Relaxed structures from a DFT study of CCHCHCHCCHC adsorbed on Rh(211)

They can include metastable forms and reference structures, such as a clean host or a free molecule. Learned potentials proposed many of the starting structures, and made any amorphous part.

A slab (C7H4Rh72), relaxed in rev-vdW-DF2 with the first 36 atoms held:
83
Lattice="10.4379 0 0 -2.0876 10.227 0 0 0 25" pbc="T T F"
Rh 9.394 0.852 6
Rh 7.307 2.557 6
Rh 5.219 4.261 6
Rh 3.131 5.966 6
Rh 1.044 7.67 6
Rh -1.044 9.375 6
Rh 3.479 0 6.778
Rh 1.392 1.704 6.778
Rh -0.696 3.409 6.778
Rh 7.654 5.114 6.778
Rh 5.567 6.818 6.778
Rh 3.479 8.523 6.778
Rh 5.915 0.852 7.556
Rh 3.827 2.557 7.556
Rh 1.74 4.261 7.556
Rh -0.348 5.966 7.556
Rh 8.002 7.67 7.556
Rh 5.915 9.375 7.556
Rh 0 0 8.334
Rh 8.35 1.704 8.334
Rh 6.263 3.409 8.334
Rh 4.175 5.114 8.334
Rh 2.088 6.818 8.334
Rh 0 8.523 8.334
Rh 2.436 0.852 9.112
Rh 0.348 2.557 9.112
Rh 8.698 4.261 9.112
Rh 6.611 5.966 9.112
Rh 4.523 7.67 9.112
Rh 2.436 9.375 9.112
Rh 6.959 0 9.89
Rh 4.871 1.704 9.89
Rh 2.783 3.409 9.89
Rh 0.696 5.114 9.89
Rh -1.392 6.818 9.89
Rh 6.959 8.523 9.89
Rh 9.389 0.84 10.647
Rh 7.281 2.55 10.634
Rh 3.129 5.965 10.642
Rh -1.045 9.365 10.643
Rh 5.204 4.253 10.653
Rh 1.029 7.656 10.658
Rh 1.376 1.688 11.414
Rh 9.726 3.389 11.402
Rh 7.632 5.097 11.411
Rh 5.562 6.799 11.422
Rh 3.462 8.498 11.4
Rh 1.38 10.206 11.4
Rh 5.929 0.841 12.201
Rh 3.829 2.555 12.184
Rh 1.738 4.27 12.174
Rh -0.363 5.969 12.185
Rh 8.03 7.688 12.167
Rh 5.899 9.354 12.166
Rh 8.321 1.714 13.012
Rh 6.262 3.4 13.029
Rh 4.162 5.11 13.039
Rh 2.067 6.819 13.037
Rh -0.019 8.534 13.033
Rh -2.086 10.221 13.138
Rh 2.484 0.839 13.719
Rh 8.693 4.256 13.699
Rh 4.453 7.647 13.691
Rh 2.44 9.373 13.705
Rh 0.333 2.552 13.833
Rh 6.555 5.879 13.785
Rh 4.852 1.669 14.428
Rh 2.749 3.36 14.416
Rh 0.654 5.077 14.418
Rh 6.905 8.461 14.408
C 9.535 1.157 14.521
Rh 9.019 6.755 14.498
Rh 4.883 10.218 14.532
C 7.23 6.837 15.457
C 8.748 0.767 15.67
C 6.535 9.593 15.994
H 8.507 1.543 16.413
C 6.887 6.667 16.805
H 6.964 5.664 17.24
C 6.294 9.062 17.275
C 6.441 7.715 17.631
H 6.046 9.767 18.079
H 6.226 7.456 18.67

A slab (C7H4Rh72), relaxed in rev-vdW-DF2 with the first 36 atoms held:
83
Lattice="10.4379 0 0 -2.0876 10.227 0 0 0 25" pbc="T T F"
Rh 9.394 0.852 6
Rh 7.307 2.557 6
Rh 5.219 4.261 6
Rh 3.131 5.966 6
Rh 1.044 7.67 6
Rh -1.044 9.375 6
Rh 3.479 0 6.778
Rh 1.392 1.704 6.778
Rh -0.696 3.409 6.778
Rh 7.654 5.114 6.778
Rh 5.567 6.818 6.778
Rh 3.479 8.523 6.778
Rh 5.915 0.852 7.556
Rh 3.827 2.557 7.556
Rh 1.74 4.261 7.556
Rh -0.348 5.966 7.556
Rh 8.002 7.67 7.556
Rh 5.915 9.375 7.556
Rh 0 0 8.334
Rh 8.35 1.704 8.334
Rh 6.263 3.409 8.334
Rh 4.175 5.114 8.334
Rh 2.088 6.818 8.334
Rh 0 8.523 8.334
Rh 2.436 0.852 9.112
Rh 0.348 2.557 9.112
Rh 8.698 4.261 9.112
Rh 6.611 5.966 9.112
Rh 4.523 7.67 9.112
Rh 2.436 9.375 9.112
Rh 6.959 0 9.89
Rh 4.871 1.704 9.89
Rh 2.783 3.409 9.89
Rh 0.696 5.114 9.89
Rh -1.392 6.818 9.89
Rh 6.959 8.523 9.89
Rh 7.31 2.562 10.637
Rh 5.211 4.247 10.646
Rh 3.124 5.945 10.627
Rh 1.033 7.67 10.649
Rh 9.385 0.841 10.655
Rh -1.063 9.363 10.66
Rh 1.365 1.683 11.409
Rh 9.726 3.39 11.424
Rh 7.641 5.098 11.419
Rh 5.547 6.795 11.391
Rh 3.471 8.527 11.379
Rh 1.366 10.206 11.417
Rh 5.921 0.861 12.16
Rh 3.823 2.554 12.177
Rh 1.729 4.271 12.189
Rh -0.357 5.958 12.185
Rh 8.032 7.659 12.22
Rh 5.923 9.373 12.176
Rh 0.003 0.006 13.034
Rh 8.327 1.682 13.015
Rh 6.231 3.404 13.016
Rh 4.146 5.127 13.015
Rh 2.103 6.833 12.985
Rh -0.026 8.503 13.194
Rh 2.4 0.903 13.716
Rh 6.53 5.952 13.672
Rh 4.535 7.674 13.696
Rh 0.329 2.547 13.827
Rh 8.593 4.226 13.757
Rh 2.438 9.386 13.811
Rh 4.842 1.664 14.412
Rh 2.841 3.379 14.438
Rh 6.892 8.498 14.422
Rh 4.839 10.192 14.412
Rh 8.882 6.807 14.547
C 1.372 7.91 14.53
Rh 0.828 5.084 14.614
C -0.434 3.712 15.218
C 1.216 7.085 15.702
C -0.027 6.431 15.863
C 8.799 3.879 15.955
H 8.182 3.009 16.205
H 1.996 7.079 16.474
C 8.452 5.127 16.582
C -1.156 6.27 16.694
H 7.498 5.152 17.116
H -1.43 7.046 17.415

A slab (C7H4Rh72), relaxed in rev-vdW-DF2 with the first 36 atoms held:
83
Lattice="10.4379 0 0 -2.0876 10.227 0 0 0 25" pbc="T T F"
Rh 9.394 0.852 6
Rh 7.307 2.557 6
Rh 5.219 4.261 6
Rh 3.131 5.966 6
Rh 1.044 7.67 6
Rh -1.044 9.375 6
Rh 3.479 0 6.778
Rh 1.392 1.704 6.778
Rh -0.696 3.409 6.778
Rh 7.654 5.114 6.778
Rh 5.567 6.818 6.778
Rh 3.479 8.523 6.778
Rh 5.915 0.852 7.556
Rh 3.827 2.557 7.556
Rh 1.74 4.261 7.556
Rh -0.348 5.966 7.556
Rh 8.002 7.67 7.556
Rh 5.915 9.375 7.556
Rh 0 0 8.334
Rh 8.35 1.704 8.334
Rh 6.263 3.409 8.334
Rh 4.175 5.114 8.334
Rh 2.088 6.818 8.334
Rh 0 8.523 8.334
Rh 2.436 0.852 9.112
Rh 0.348 2.557 9.112
Rh 8.698 4.261 9.112
Rh 6.611 5.966 9.112
Rh 4.523 7.67 9.112
Rh 2.436 9.375 9.112
Rh 6.959 0 9.89
Rh 4.871 1.704 9.89
Rh 2.783 3.409 9.89
Rh 0.696 5.114 9.89
Rh -1.392 6.818 9.89
Rh 6.959 8.523 9.89
Rh 9.383 0.852 10.649
Rh 3.135 5.971 10.637
Rh 1.036 7.656 10.646
Rh -1.051 9.354 10.627
Rh 7.287 2.545 10.66
Rh 5.21 4.25 10.655
Rh 1.383 1.709 11.379
Rh 9.716 3.388 11.417
Rh 7.628 5.092 11.408
Rh 5.551 6.799 11.424
Rh 3.466 8.506 11.419
Rh 1.371 10.204 11.391
Rh 5.944 0.841 12.219
Rh 3.835 2.555 12.176
Rh 1.746 4.27 12.161
Rh -0.353 5.963 12.177
Rh 7.992 7.68 12.189
Rh 5.906 9.367 12.185
Rh 0.015 0.015 12.985
Rh 6.265 3.415 13.034
Rh 4.151 5.091 13.015
Rh 2.055 6.813 13.016
Rh -0.029 8.536 13.015
Rh 8.324 1.685 13.194
Rh 2.447 0.855 13.696
Rh 8.662 4.312 13.716
Rh 2.355 9.361 13.672
Rh 0.35 2.567 13.811
Rh 6.592 5.955 13.826
Rh 4.418 7.635 13.758
Rh 4.804 1.68 14.422
Rh 2.751 3.373 14.412
Rh 0.667 5.072 14.412
Rh -1.334 6.788 14.438
C 9.722 1.09 14.531
Rh 4.706 10.217 14.546
Rh 7.091 8.493 14.614
C 5.829 7.12 15.217
C 9.564 0.266 15.703
C 6.233 9.839 15.862
C 4.625 7.285 15.956
H 4.01 6.414 16.207
H 10.342 0.261 16.477
C 4.278 8.53 16.587
C 5.106 9.676 16.695
H 3.327 8.553 17.126
H 6.92 0.223 17.417

A slab (C7H4Rh72), relaxed in rev-vdW-DF2 with the first 36 atoms held:
83
Lattice="10.4379 0 0 -2.0876 10.227 0 0 0 25" pbc="T T F"
Rh 9.394 0.852 6
Rh 7.307 2.557 6
Rh 5.219 4.261 6
Rh 3.131 5.966 6
Rh 1.044 7.67 6
Rh -1.044 9.375 6
Rh 3.479 0 6.778
Rh 1.392 1.704 6.778
Rh -0.696 3.409 6.778
Rh 7.654 5.114 6.778
Rh 5.567 6.818 6.778
Rh 3.479 8.523 6.778
Rh 5.915 0.852 7.556
Rh 3.827 2.557 7.556
Rh 1.74 4.261 7.556
Rh -0.348 5.966 7.556
Rh 8.002 7.67 7.556
Rh 5.915 9.375 7.556
Rh 0 0 8.334
Rh 8.35 1.704 8.334
Rh 6.263 3.409 8.334
Rh 4.175 5.114 8.334
Rh 2.088 6.818 8.334
Rh 0 8.523 8.334
Rh 2.436 0.852 9.112
Rh 0.348 2.557 9.112
Rh 8.698 4.261 9.112
Rh 6.611 5.966 9.112
Rh 4.523 7.67 9.112
Rh 2.436 9.375 9.112
Rh 6.959 0 9.89
Rh 4.871 1.704 9.89
Rh 2.783 3.409 9.89
Rh 0.696 5.114 9.89
Rh -1.392 6.818 9.89
Rh 6.959 8.523 9.89
Rh 9.373 0.85 10.634
Rh 7.293 2.558 10.637
Rh 3.133 5.959 10.64
Rh 1.054 7.648 10.634
Rh -1.058 9.369 10.625
Rh 5.208 4.256 10.656
Rh 1.38 1.68 11.414
Rh 9.721 3.4 11.42
Rh 7.634 5.096 11.403
Rh 5.558 6.806 11.41
Rh 3.458 8.51 11.432
Rh 1.381 10.214 11.408
Rh 5.901 0.855 12.173
Rh 3.796 2.521 12.199
Rh 1.76 4.258 12.187
Rh -0.33 5.946 12.206
Rh 8.005 7.668 12.195
Rh 5.915 9.368 12.193
Rh 10.394 0.005 12.923
Rh -0.009 8.47 12.92
Rh 8.285 1.718 13.018
Rh 6.24 3.42 13.036
Rh 4.186 5.143 13.023
Rh 2.122 6.772 13.013
Rh 0.233 2.503 13.703
Rh 8.648 4.3 13.703
Rh 6.627 6.011 13.723
Rh 4.556 7.681 13.734
Rh 2.426 9.324 13.835
Rh 2.342 0.778 13.98
Rh 4.889 1.678 14.444
Rh 4.826 10.205 14.425
Rh 2.929 3.372 14.509
Rh 0.672 5.076 14.525
Rh -1.323 6.856 14.501
Rh 7.044 8.652 14.502
C 0.63 9.168 14.683
C 0.767 0.891 15.281
C 1.184 3.341 15.343
C -0.092 8.345 15.634
C 0.481 2.185 15.848
C 8.358 9.95 15.785
C -1.417 8.696 16.087
H 0.499 7.67 16.266
H 7.573 10.222 16.508
H -0.341 2.302 16.571
H 8.645 8.156 16.96

A slab (C7H4Rh72), relaxed in rev-vdW-DF2 with the first 36 atoms held:
83
Lattice="10.4379 0 0 -2.0876 10.227 0 0 0 25" pbc="T T F"
Rh 9.394 0.852 6
Rh 7.307 2.557 6
Rh 5.219 4.261 6
Rh 3.131 5.966 6
Rh 1.044 7.67 6
Rh -1.044 9.375 6
Rh 3.479 0 6.778
Rh 1.392 1.704 6.778
Rh -0.696 3.409 6.778
Rh 7.654 5.114 6.778
Rh 5.567 6.818 6.778
Rh 3.479 8.523 6.778
Rh 5.915 0.852 7.556
Rh 3.827 2.557 7.556
Rh 1.74 4.261 7.556
Rh -0.348 5.966 7.556
Rh 8.002 7.67 7.556
Rh 5.915 9.375 7.556
Rh 0 0 8.334
Rh 8.35 1.704 8.334
Rh 6.263 3.409 8.334
Rh 4.175 5.114 8.334
Rh 2.088 6.818 8.334
Rh 0 8.523 8.334
Rh 2.436 0.852 9.112
Rh 0.348 2.557 9.112
Rh 8.698 4.261 9.112
Rh 6.611 5.966 9.112
Rh 4.523 7.67 9.112
Rh 2.436 9.375 9.112
Rh 6.959 0 9.89
Rh 4.871 1.704 9.89
Rh 2.783 3.409 9.89
Rh 0.696 5.114 9.89
Rh -1.392 6.818 9.89
Rh 6.959 8.523 9.89
Rh 7.303 2.547 10.645
Rh 5.212 4.246 10.644
Rh 3.123 5.955 10.641
Rh 1.035 7.664 10.645
Rh 9.389 0.838 10.655
Rh -1.055 9.356 10.654
Rh 1.374 1.676 11.404
Rh 9.728 3.391 11.396
Rh 7.641 5.096 11.399
Rh 5.541 6.801 11.408
Rh 3.467 8.513 11.415
Rh 1.378 10.177 11.469
Rh 5.926 0.858 12.182
Rh 3.818 2.535 12.155
Rh 1.741 4.263 12.173
Rh -0.355 5.963 12.159
Rh 7.985 7.67 12.181
Rh 5.907 9.373 12.195
Rh 8.367 1.716 13.021
Rh 6.285 3.405 13.013
Rh 4.16 5.075 13.002
Rh 2.117 6.808 12.974
Rh 8.349 10.215 13.027
Rh 0.025 8.525 13.189
Rh 2.387 0.888 13.717
Rh 0.337 2.576 13.699
Rh 8.688 4.243 13.696
Rh 6.559 5.914 13.677
Rh 4.553 7.613 13.789
Rh 2.439 9.397 13.914
Rh 2.73 3.389 14.423
Rh 6.985 8.427 14.434
Rh 7.099 0.005 14.518
Rh 4.831 1.876 14.488
Rh 0.712 5.121 14.467
Rh 8.95 6.754 14.466
C 0.366 7.257 14.715
C 2.716 7.795 15.148
C 5.254 0.254 15.42
C 1.518 7.069 15.521
C 3.974 7.667 15.852
H 4.206 6.706 16.331
C 4.642 8.825 16.427
H 1.449 6.637 16.533
C 4.06 10.123 16.469
H 5.484 8.62 17.097
H 6.461 0.622 17.224

A slab (C7H4Rh72), relaxed in rev-vdW-DF2 with the first 36 atoms held:
83
Lattice="10.4379 0 0 -2.0876 10.227 0 0 0 25" pbc="T T F"
Rh 9.394 0.852 6
Rh 7.307 2.557 6
Rh 5.219 4.261 6
Rh 3.131 5.966 6
Rh 1.044 7.67 6
Rh -1.044 9.375 6
Rh 3.479 0 6.778
Rh 1.392 1.704 6.778
Rh -0.696 3.409 6.778
Rh 7.654 5.114 6.778
Rh 5.567 6.818 6.778
Rh 3.479 8.523 6.778
Rh 5.915 0.852 7.556
Rh 3.827 2.557 7.556
Rh 1.74 4.261 7.556
Rh -0.348 5.966 7.556
Rh 8.002 7.67 7.556
Rh 5.915 9.375 7.556
Rh 0 0 8.334
Rh 8.35 1.704 8.334
Rh 6.263 3.409 8.334
Rh 4.175 5.114 8.334
Rh 2.088 6.818 8.334
Rh 0 8.523 8.334
Rh 2.436 0.852 9.112
Rh 0.348 2.557 9.112
Rh 8.698 4.261 9.112
Rh 6.611 5.966 9.112
Rh 4.523 7.67 9.112
Rh 2.436 9.375 9.112
Rh 6.959 0 9.89
Rh 4.871 1.704 9.89
Rh 2.783 3.409 9.89
Rh 0.696 5.114 9.89
Rh -1.392 6.818 9.89
Rh 6.959 8.523 9.89
Rh 7.284 2.561 10.623
Rh 5.212 4.258 10.639
Rh 3.137 5.962 10.631
Rh 1.056 7.649 10.616
Rh -1.067 9.375 10.644
Rh 9.386 0.834 10.664
Rh 9.729 3.386 11.406
Rh 7.638 5.094 11.398
Rh 5.549 6.806 11.411
Rh 3.453 8.509 11.421
Rh 1.388 10.225 11.387
Rh 1.364 1.668 11.45
Rh 5.921 0.833 12.2
Rh 3.841 2.557 12.169
Rh 1.751 4.253 12.163
Rh -0.344 5.959 12.168
Rh 7.993 7.689 12.204
Rh 5.906 9.352 12.2
Rh 0.001 8.48 12.877
Rh 8.316 1.707 12.985
Rh 6.28 3.41 13.031
Rh 4.174 5.089 13.019
Rh 2.099 6.771 13.002
Rh 8.339 10.195 13.477
Rh 8.687 4.334 13.715
Rh 6.589 5.904 13.69
Rh 4.46 7.634 13.706
Rh 2.468 0.855 13.791
Rh 0.323 2.603 13.847
Rh 2.431 9.318 13.837
Rh 4.89 1.727 14.424
Rh 2.755 3.365 14.418
Rh 0.679 5.102 14.413
Rh -1.315 6.887 14.471
Rh 6.794 8.283 14.542
Rh 4.862 10.214 14.511
C 9.433 1.338 14.579
C 0.596 9.272 14.61
C -1.752 9.198 15.269
C -0.404 8.686 15.489
C 8.546 1.038 15.674
H 8.044 1.879 16.164
C 7.66 9.122 16.279
C 6.543 10.019 16.375
H -0.119 8.328 16.492
H 7.817 8.439 17.124
H 5.881 9.875 17.233
